Relaxed surfaces of TiCr2O5 (C2/c)

Miller indices refer to the conventional cell with roughly a = 9.9 Å, b = 5.0 Å, c = 7.0 Å, beta = 111.0°. A slab's termination, or an adsorbate's site, needn't be the most stable one. Unless it was free, the lattice is the bulk crystal's, which may come from another functional.

A (10-1) slab with N added as an adsorbate (32 Cr, 1 N, 80 O and 16 Ti atoms, net moment 1.2 μB), relaxed in RPBE with the first 94 atoms held:
129
Lattice="9.8461 0 0 0 10.1247 0 0 0 28.2459" pbc="T T F"
O 9 1.058 6.106
O 4.077 6.536 6.106
O 0.4 3.392 6.89
O 5.323 4.202 6.891
O 0.264 8.401 6.869
O 5.187 9.318 6.869
Cr 8.425 2.551 7.194
Cr 3.502 5.044 7.195
Ti 9.721 0.083 7.364
O 1.746 0.776 7.372
O 6.669 6.818 7.372
Ti 4.798 7.511 7.365
Cr 8.316 7.727 7.449
Cr 3.393 9.991 7.45
O 6.586 1.773 7.463
O 1.662 5.821 7.463
O 3.133 3.194 7.781
O 8.056 4.4 7.781
O 3.017 8.287 7.924
O 7.94 9.432 7.924
Ti 5.021 2.73 7.988
Ti 0.098 4.864 7.988
Cr 1.418 2.431 8.323
Cr 6.341 5.163 8.323
Cr 6.216 0.037 8.356
Cr 1.293 7.557 8.356
O 4.388 0.877 8.713
O 9.371 1.705 8.661
O 4.448 5.889 8.661
O 9.311 6.717 8.713
O 5.6 3.57 9.522
O 0.676 4.024 9.522
O 5.562 8.625 9.497
O 0.639 9.093 9.497
O 6.677 0.851 10.237
O 1.774 1.668 10.212
O 6.697 5.926 10.212
O 1.754 6.743 10.237
Cr 4.797 0.068 10.592
Cr 9.721 2.462 10.554
Cr 4.798 5.131 10.555
Cr 9.72 7.526 10.592
O 8.009 3.301 10.935
O 3.086 4.293 10.935
O 8.002 8.357 10.933
O 3.079 9.361 10.933
Ti 6.176 7.671 11.003
Ti 1.253 10.047 11.003
Ti 6.298 2.474 11.335
Ti 1.375 5.12 11.335
O 9.386 0.75 11.397
O 4.473 1.792 11.423
O 9.396 5.802 11.423
O 4.463 6.844 11.396
Cr 2.744 2.559 11.783
Cr 7.667 5.035 11.783
Cr 2.749 7.64 11.786
Cr 7.672 10.079 11.786
O 0.854 3.334 12.103
O 5.777 4.26 12.103
O 0.849 8.397 12.113
O 5.772 9.322 12.113
O 1.98 0.983 12.861
O 6.898 1.548 12.885
O 1.974 6.045 12.885
O 6.903 6.611 12.861
O 3.106 3.334 13.633
O 8.029 4.259 13.633
O 3.101 8.396 13.643
O 8.024 9.322 13.643
Cr 1.205 2.577 13.96
Cr 6.128 5.016 13.96
Cr 1.21 7.621 13.962
Cr 6.133 10.097 13.962
O 4.404 0.74 14.322
O 9.338 1.781 14.349
O 4.415 5.812 14.349
O 9.328 6.854 14.323
Ti 2.58 0.057 14.411
Ti 7.503 7.536 14.411
Ti 7.624 2.608 14.743
Ti 2.701 4.985 14.743
O 5.799 3.294 14.813
O 0.876 4.299 14.813
O 5.791 8.363 14.811
O 0.868 9.355 14.811
Cr 9.003 0.069 15.191
Cr 4.08 2.464 15.154
Cr 9.003 5.13 15.154
Cr 4.08 7.525 15.191
O 7.103 0.863 15.534
O 2.201 1.68 15.509
O 7.124 5.913 15.509
O 2.18 6.73 15.534
O 8.239 3.558 16.248
O 3.315 4.024 16.236
O 8.22 8.611 16.22
O 3.309 9.072 16.31
O 4.426 1.633 16.985
O 9.404 5.893 17.015
O 9.345 0.823 17.063
O 4.446 6.727 17.07
Cr 7.451 0.069 17.387
Cr 2.606 2.469 17.353
Cr 7.545 5.054 17.447
Cr 2.552 7.513 17.437
O 0.906 3.227 17.761
Ti 8.779 7.789 17.773
O 5.782 9.342 17.834
O 5.89 4.21 17.944
O 0.822 8.259 17.948
Ti 3.927 9.972 17.962
O 2.218 0.744 18.242
O 7.104 1.759 18.235
Cr 0.599 4.928 18.213
Ti 8.917 2.443 18.34
Ti 4.22 5.062 18.304
O 2.173 5.81 18.279
O 7.221 6.8 18.295
Cr 0.44 0 18.534
Cr 5.261 2.324 18.536
Cr 5.388 7.563 18.534
O 3.559 3.358 18.812
O 8.46 9.253 18.844
O 8.677 4.268 18.879
O 3.55 8.401 18.879
N 4.865 1.182 19.557
O 9.671 1.48 19.596
O 4.788 6.087 19.61

A (10-1) slab (32 Cr, 80 O and 16 Ti atoms), relaxed in RPBE with the first 94 atoms held:
128
Lattice="9.8461 0 0 0 10.1247 0 0 0 28.2459" pbc="T T F"
O 9 1.058 6.106
O 4.077 6.536 6.106
O 0.4 3.392 6.89
O 5.323 4.202 6.891
O 0.264 8.401 6.869
O 5.187 9.318 6.869
Cr 8.425 2.551 7.194
Cr 3.502 5.044 7.195
Ti 9.721 0.083 7.364
O 1.746 0.776 7.372
O 6.669 6.818 7.372
Ti 4.798 7.511 7.365
Cr 8.316 7.727 7.449
Cr 3.393 9.991 7.45
O 6.586 1.773 7.463
O 1.662 5.821 7.463
O 3.133 3.194 7.781
O 8.056 4.4 7.781
O 3.017 8.287 7.924
O 7.94 9.432 7.924
Ti 5.021 2.73 7.988
Ti 0.098 4.864 7.988
Cr 1.418 2.431 8.323
Cr 6.341 5.163 8.323
Cr 6.216 0.037 8.356
Cr 1.293 7.557 8.356
O 4.388 0.877 8.713
O 9.371 1.705 8.661
O 4.448 5.889 8.661
O 9.311 6.717 8.713
O 5.6 3.57 9.522
O 0.676 4.024 9.522
O 5.562 8.625 9.497
O 0.639 9.093 9.497
O 6.677 0.851 10.237
O 1.774 1.668 10.212
O 6.697 5.926 10.212
O 1.754 6.743 10.237
Cr 4.797 0.068 10.592
Cr 9.721 2.462 10.554
Cr 4.798 5.131 10.555
Cr 9.72 7.526 10.592
O 8.009 3.301 10.935
O 3.086 4.293 10.935
O 8.002 8.357 10.933
O 3.079 9.361 10.933
Ti 6.176 7.671 11.003
Ti 1.253 10.047 11.003
Ti 6.298 2.474 11.335
Ti 1.375 5.12 11.335
O 9.386 0.75 11.397
O 4.473 1.792 11.423
O 9.396 5.802 11.423
O 4.463 6.844 11.396
Cr 2.744 2.559 11.783
Cr 7.667 5.035 11.783
Cr 2.749 7.64 11.786
Cr 7.672 10.079 11.786
O 0.854 3.334 12.103
O 5.777 4.26 12.103
O 0.849 8.397 12.113
O 5.772 9.322 12.113
O 1.98 0.983 12.861
O 6.898 1.548 12.885
O 1.974 6.045 12.885
O 6.903 6.611 12.861
O 3.106 3.334 13.633
O 8.029 4.259 13.633
O 3.101 8.396 13.643
O 8.024 9.322 13.643
Cr 1.205 2.577 13.96
Cr 6.128 5.016 13.96
Cr 1.21 7.621 13.962
Cr 6.133 10.097 13.962
O 4.404 0.74 14.322
O 9.338 1.781 14.349
O 4.415 5.812 14.349
O 9.328 6.854 14.323
Ti 2.58 0.057 14.411
Ti 7.503 7.536 14.411
Ti 7.624 2.608 14.743
Ti 2.701 4.985 14.743
O 5.799 3.294 14.813
O 0.876 4.299 14.813
O 5.791 8.363 14.811
O 0.868 9.355 14.811
Cr 9.003 0.069 15.191
Cr 4.08 2.464 15.154
Cr 9.003 5.13 15.154
Cr 4.08 7.525 15.191
O 7.103 0.863 15.534
O 2.201 1.68 15.509
O 7.124 5.913 15.509
O 2.18 6.73 15.534
O 8.239 3.563 16.249
O 3.315 4.031 16.249
O 8.201 8.632 16.223
O 3.279 9.086 16.223
O 4.489 1.655 17.034
O 9.412 5.939 17.033
O 9.353 0.826 17.085
O 4.429 6.767 17.085
Cr 7.46 0.101 17.422
Cr 2.661 2.494 17.39
Cr 7.584 5.099 17.39
Cr 2.536 7.492 17.423
O 0.937 3.224 17.821
O 5.859 4.369 17.818
Ti 8.78 7.792 17.757
Ti 3.857 9.926 17.757
O 0.821 8.256 17.965
O 5.744 9.461 17.964
O 2.292 0.758 18.281
Cr 5.485 2.665 18.296
Cr 0.561 4.928 18.295
O 7.215 6.835 18.283
O 7.132 1.756 18.373
Ti 9.003 2.449 18.381
Ti 4.08 5.144 18.381
O 2.208 5.837 18.373
Cr 5.376 7.612 18.551
Cr 0.453 10.105 18.552
O 3.69 3.338 18.876
O 8.614 4.255 18.876
O 3.555 8.453 18.855
O 8.477 9.265 18.855
O 9.724 1.473 19.64
O 4.8 6.119 19.64
